Relaxed structures: Pnma SrTa2O6(100) on R-3c LaAlO3(10-14)

1 cell of SrTa2O6(100) on 1 of LaAlO3(10-14), with [001] along [1-210]; the film is strained by −0.8% and −4.6% in the plane and +2.6% along its normal. The learned potential PET-MAD placed the film on the substrate, for up to three pairs of terminations. DFT then relaxed up to 6 Å on each side of the interface, with the rest of the substrate held and the rest of the film rigid, and the same atoms of each slab alone.

The interface (14 Al, 14 La, 90 O, 8 Sr and 16 Ta atoms), relaxed in r2SCAN+rVV10:
142
Lattice="5.3496 0 0 0 7.5583 0 0 0 53.76" pbc="T T F"
O 1.676 3.75 6.564
O 3.669 7.53 6.567
O 0.037 1.844 7.538
La 2.666 1.843 7.514
La 2.683 5.625 7.514
O 5.315 5.625 7.536
Al 0.211 3.741 7.655
Al 5.137 7.52 7.656
O 3.907 3.704 8.665
O 1.441 7.483 8.67
O 4.159 0.001 9.166
O 1.188 3.781 9.164
O 2.598 1.855 10.242
Al 2.676 3.744 10.247
O 2.753 5.633 10.243
Al 2.672 7.523 10.249
La 0.007 1.851 10.269
La 5.341 5.63 10.269
O 4.128 3.674 11.461
O 1.222 7.453 11.463
O 3.88 0.045 11.729
O 1.469 3.824 11.73
O 0.15 1.861 12.923
La 2.675 1.861 12.923
Al 0 3.75 12.923
La 2.675 5.64 12.923
O 5.199 5.64 12.923
Al 0 7.53 12.923
O 3.937 3.647 14.183
O 1.413 7.427 14.183
O 4.087 0.081 14.333
O 1.262 3.861 14.333
La 0 1.868 15.593
O 2.524 1.868 15.593
Al 2.675 3.758 15.593
La 0 5.647 15.593
O 2.825 5.647 15.593
Al 2.675 7.537 15.593
O 4.087 3.655 16.853
O 1.262 7.434 16.853
O 3.937 0.089 17.003
O 1.413 3.868 17.003
O 0.15 1.875 18.263
La 2.675 1.875 18.263
Al 0 3.765 18.263
La 2.675 5.654 18.263
O 5.199 5.654 18.263
Al 0 7.544 18.263
O 3.939 3.655 19.527
O 4.055 0.104 19.639
O 1.381 7.436 19.563
O 1.266 3.878 19.676
O 2.505 1.88 20.936
La 5.342 1.88 20.941
Al 2.673 3.778 20.929
O 2.838 5.659 20.931
Al 2.687 7.542 20.928
La 0.005 5.665 20.952
O 4.072 3.645 22.2
O 4.008 0.119 22.27
O 1.351 7.418 22.295
O 1.414 3.909 22.367
La 2.662 1.882 23.512
O 5.14 5.663 23.51
O 0.211 1.885 23.565
Al 5.334 3.815 23.642
La 2.695 5.668 23.589
Al 5.326 7.513 23.643
O 3.889 3.55 24.841
O 3.918 0.227 24.877
O 1.296 7.413 25.046
O 1.263 3.925 25.086
Sr 5.31 1.887 26.083
O 3.141 5.665 26.188
O 2.389 1.888 26.398
Ta 2.638 3.847 26.448
Ta 2.651 7.487 26.446
O 4.236 0.319 27.604
O 4.246 3.462 27.591
O 1.657 4.16 28.079
O 1.648 7.174 28.068
Ta 5.338 0.028 29.099
Ta 5.336 3.749 29.095
O 4.98 5.667 29.105
O 0.61 1.888 29.157
Sr 2.662 5.667 30.105
O 3.926 0.266 30.425
O 3.928 3.509 30.422
O 1 4.042 30.926
O 0.998 7.292 30.926
Sr 2.274 1.888 31.159
O 4.334 5.667 32.088
Ta 4.949 3.822 32.248
O 5.323 1.888 32.285
Ta 4.948 7.512 32.251
O 3.185 0.392 33.086
O 3.186 3.383 33.086
O 0.511 4.17 33.88
O 0.511 7.164 33.88
Ta 2.274 0.044 34.717
Ta 2.273 3.732 34.714
O 2.647 5.667 34.683
O 1.659 1.888 34.88
Sr 4.949 5.667 35.804
O 3.675 0.262 36.041
O 3.673 3.513 36.04
O 1.264 4.043 36.572
O 1.265 7.292 36.572
Sr 5.34 1.888 36.805
O 3.281 5.667 37.733
O 2.292 1.888 37.93
Ta 2.665 3.824 37.894
Ta 2.664 7.511 37.897
O 4.427 0.39 38.732
O 4.428 3.385 38.732
O 1.753 4.169 39.526
O 1.754 7.164 39.527
O 4.968 5.667 40.329
Ta 5.34 0.044 40.363
Ta 5.34 3.732 40.361
O 0.605 1.888 40.525
Sr 2.665 5.667 41.452
O 3.939 0.262 41.686
O 3.941 3.515 41.688
O 1.011 4.051 42.223
O 1.01 7.284 42.223
Sr 2.287 1.889 42.447
O 4.326 5.669 43.392
O 5.295 1.889 43.54
Ta 4.981 3.828 43.553
Ta 4.98 7.505 43.554
O 3.155 0.354 44.357
O 3.154 3.426 44.355
O 0.461 4.117 45.197
O 0.462 7.22 45.197
Ta 2.34 0.117 46.012
Ta 2.34 3.666 46.009
O 1.676 1.892 46.362
O 2.173 5.67 46.389
Sr 4.915 5.669 46.993
O 3.671 0.117 47.22
O 3.669 3.663 47.219

The strained slab of Pnma SrTa2O6(100) alone (48 O, 8 Sr and 16 Ta atoms), relaxed in r2SCAN+rVV10:
72
Lattice="5.3496 0 0 0 7.5583 0 0 0 35.84" pbc="T T F"
O 1.26 3.906 7.027
O 1.26 7.425 7.028
Sr 0.036 1.886 7.233
O 2.76 1.886 7.831
O 3.283 5.666 7.849
Ta 2.602 3.9 8.222
Ta 2.601 7.431 8.223
O 4.476 0.338 9.03
O 4.476 3.434 9.029
O 1.785 4.147 9.874
O 1.785 7.184 9.875
Ta 5.309 0.046 10.673
Ta 5.31 3.729 10.672
O 4.971 5.666 10.673
O 0.615 1.887 10.82
Sr 2.653 5.666 11.808
O 3.927 0.276 11.998
O 3.928 3.497 11.998
O 0.993 4.04 12.539
O 0.991 7.291 12.539
Sr 2.267 1.886 12.772
O 4.327 5.665 13.701
O 5.315 1.886 13.898
Ta 4.941 3.821 13.861
Ta 4.941 7.51 13.864
O 3.178 0.391 14.699
O 3.178 3.381 14.699
O 0.503 4.169 15.494
O 0.503 7.162 15.494
Ta 2.266 0.042 16.33
Ta 2.265 3.731 16.328
O 2.64 5.666 16.297
O 1.651 1.886 16.494
Sr 4.941 5.665 17.418
O 3.667 0.261 17.655
O 3.665 3.512 17.654
O 1.256 4.041 18.186
O 1.257 7.29 18.185
Sr 5.332 1.887 18.419
O 3.273 5.666 19.346
O 2.284 1.886 19.543
Ta 2.658 3.822 19.508
Ta 2.657 7.509 19.51
O 4.42 0.389 20.346
O 4.42 3.383 20.346
O 1.745 4.168 21.14
O 1.747 7.163 21.141
O 4.96 5.665 21.943
Ta 5.332 0.043 21.976
Ta 5.332 3.73 21.974
O 0.598 1.886 22.139
Sr 2.657 5.666 23.065
O 3.931 0.26 23.299
O 3.933 3.513 23.302
O 1.003 4.05 23.836
O 1.002 7.283 23.836
Sr 2.279 1.888 24.061
O 4.318 5.667 25.005
O 5.288 1.887 25.153
Ta 4.973 3.827 25.167
Ta 4.973 7.504 25.168
O 3.147 0.353 25.971
O 3.147 3.425 25.969
O 0.453 4.115 26.81
O 0.454 7.218 26.81
Ta 2.332 0.116 27.625
Ta 2.332 3.664 27.622
O 1.669 1.89 27.976
O 2.165 5.669 28.002
Sr 4.907 5.667 28.606
O 3.663 0.116 28.834
O 3.662 3.662 28.833

The interface (14 Al, 14 La, 90 O, 8 Sr and 16 Ta atoms), relaxed in r2SCAN+rVV10:
142
Lattice="5.3496 0 0 0 7.5583 0 0 0 53.76" pbc="T T F"
O 3.652 3.746 6.562
O 1.693 7.523 6.559
O 0.055 1.879 7.522
La 2.665 1.887 7.526
La 2.684 5.663 7.526
O 5.296 5.656 7.524
Al 5.129 3.759 7.646
Al 0.22 7.539 7.646
O 3.93 0.034 8.704
O 1.417 3.813 8.709
O 4.14 3.696 9.136
O 1.208 7.476 9.135
La 0.002 1.863 10.274
O 2.571 1.865 10.252
Al 2.689 3.753 10.258
O 2.78 5.645 10.251
La 5.347 5.641 10.275
Al 2.66 7.532 10.257
O 4.055 0.058 11.548
O 1.296 3.838 11.55
O 3.959 3.661 11.658
O 1.392 7.439 11.659
O 0.15 1.861 12.933
La 2.675 1.861 12.933
Al 0 3.75 12.933
La 2.675 5.64 12.933
O 5.199 5.64 12.933
Al 0 7.53 12.933
O 3.937 3.647 14.193
O 1.413 7.427 14.193
O 4.087 0.081 14.343
O 1.262 3.861 14.343
La 0 1.868 15.603
O 2.524 1.868 15.603
Al 2.675 3.758 15.603
La 0 5.647 15.603
O 2.825 5.647 15.603
Al 2.675 7.537 15.603
O 4.087 3.655 16.862
O 1.262 7.434 16.862
O 3.937 0.089 17.012
O 1.413 3.868 17.012
O 0.15 1.875 18.272
La 2.675 1.875 18.272
Al 0 3.765 18.272
La 2.675 5.654 18.272
O 5.199 5.654 18.272
Al 0 7.544 18.272
O 3.93 3.715 19.527
O 1.385 7.49 19.565
O 4.066 0.035 19.654
O 1.252 3.818 19.694
O 2.673 1.877 20.936
Al 2.672 3.758 20.936
O 2.666 5.654 20.946
Al 2.685 7.554 20.934
La 0.002 1.883 20.959
La 5.345 5.671 20.957
O 4.084 3.816 22.199
O 1.337 0.051 22.291
O 3.996 7.496 22.287
O 1.425 3.693 22.383
O 5.204 1.876 23.525
La 2.662 5.662 23.517
La 2.694 1.873 23.587
Al 5.336 3.724 23.65
O 0.159 5.653 23.563
Al 5.326 0.027 23.65
O 3.881 3.977 24.841
O 3.92 7.322 24.887
O 1.303 0.101 25.044
O 1.259 3.635 25.097
Sr 5.309 5.651 26.087
O 3.124 1.874 26.186
O 2.395 5.651 26.413
Ta 2.652 0.05 26.452
Ta 2.635 3.693 26.456
O 4.248 4.071 27.593
O 4.239 7.224 27.608
O 1.649 0.366 28.074
O 1.659 3.378 28.089
O 4.979 1.872 29.113
Ta 5.336 3.79 29.102
Ta 5.34 7.512 29.104
O 0.609 5.651 29.162
Sr 2.663 1.873 30.112
O 3.927 4.03 30.428
O 3.928 7.273 30.431
O 1.001 0.246 30.932
O 0.999 3.497 30.932
Sr 2.275 5.651 31.165
O 4.334 1.872 32.094
Ta 4.949 0.027 32.254
Ta 4.949 3.717 32.257
O 5.323 5.651 32.291
O 3.186 4.155 33.092
O 3.186 7.146 33.092
O 0.511 0.375 33.886
O 0.511 3.368 33.887
O 2.648 1.872 34.69
Ta 2.274 3.807 34.723
Ta 2.273 7.496 34.72
O 1.659 5.651 34.886
Sr 4.949 1.872 35.811
O 3.675 4.025 36.047
O 3.673 7.276 36.046
O 1.264 0.247 36.578
O 1.265 3.496 36.578
Sr 5.34 5.651 36.812
O 3.281 1.872 37.739
Ta 2.666 0.029 37.901
Ta 2.665 3.716 37.903
O 2.292 5.651 37.936
O 4.428 4.153 38.739
O 4.428 7.148 38.738
O 1.753 0.374 39.533
O 1.755 3.369 39.533
O 4.968 1.872 40.335
Ta 5.34 3.807 40.369
Ta 5.34 7.495 40.367
O 0.606 5.651 40.532
Sr 2.665 1.872 41.458
O 3.939 4.025 41.692
O 3.941 7.277 41.694
O 1.011 0.256 42.229
O 1.01 3.489 42.229
Sr 2.287 5.652 42.453
O 4.326 1.874 43.398
O 5.296 5.652 43.546
Ta 4.981 0.033 43.56
Ta 4.981 3.71 43.561
O 3.155 4.117 44.363
O 3.155 7.189 44.361
O 0.461 0.322 45.203
O 0.462 3.424 45.203
Ta 2.34 3.88 46.018
Ta 2.34 7.429 46.015
O 2.173 1.875 46.395
O 1.677 5.655 46.368
Sr 4.915 1.874 46.999
O 3.671 3.88 47.227
O 3.67 7.426 47.225
